Relaxed crystal structures

Ba2BiInO6 (R-3), relaxed in r2SCAN:
{"group": "R-3", "cell": {"a": 6, "c": 14.584}, "sites": [["Ba", "6c", 0, 0, 0.25], ["In", "3a", 0, 0, 0], ["Bi", "3b", 0, 0, 0.5], ["O", "18f", 0.5364, 0.9953, 0.2492]]}

Ba2BiInO6 (R-3), relaxed in HSE06:
{"group": "R-3", "cell": {"a": 5.977, "c": 14.541}, "sites": [["Ba", "6c", 0, 0, 0.25], ["In", "3a", 0, 0, 0], ["Bi", "3b", 0, 0, 0.5], ["O", "18f", 0.5362, 0.9937, 0.2488]]}

Ba2BiInO6 (I4/mmm), relaxed in r2SCAN:
{"group": "I4/mmm", "cell": {"a": 5.994, "c": 16.916}, "sites": [["Ba", "4c", 0, 0.5, 0], ["Ba", "4d", 0, 0.5, 0.25], ["In", "4e", 0, 0, 0.1229], ["Bi", "4e", 0, 0, 0.3728], ["O", "2a", 0, 0, 0], ["O", "2b", 0, 0, 0.5], ["O", "4e", 0, 0, 0.2491], ["O", "16m", 0.255, 0.255, 0.1253]]}
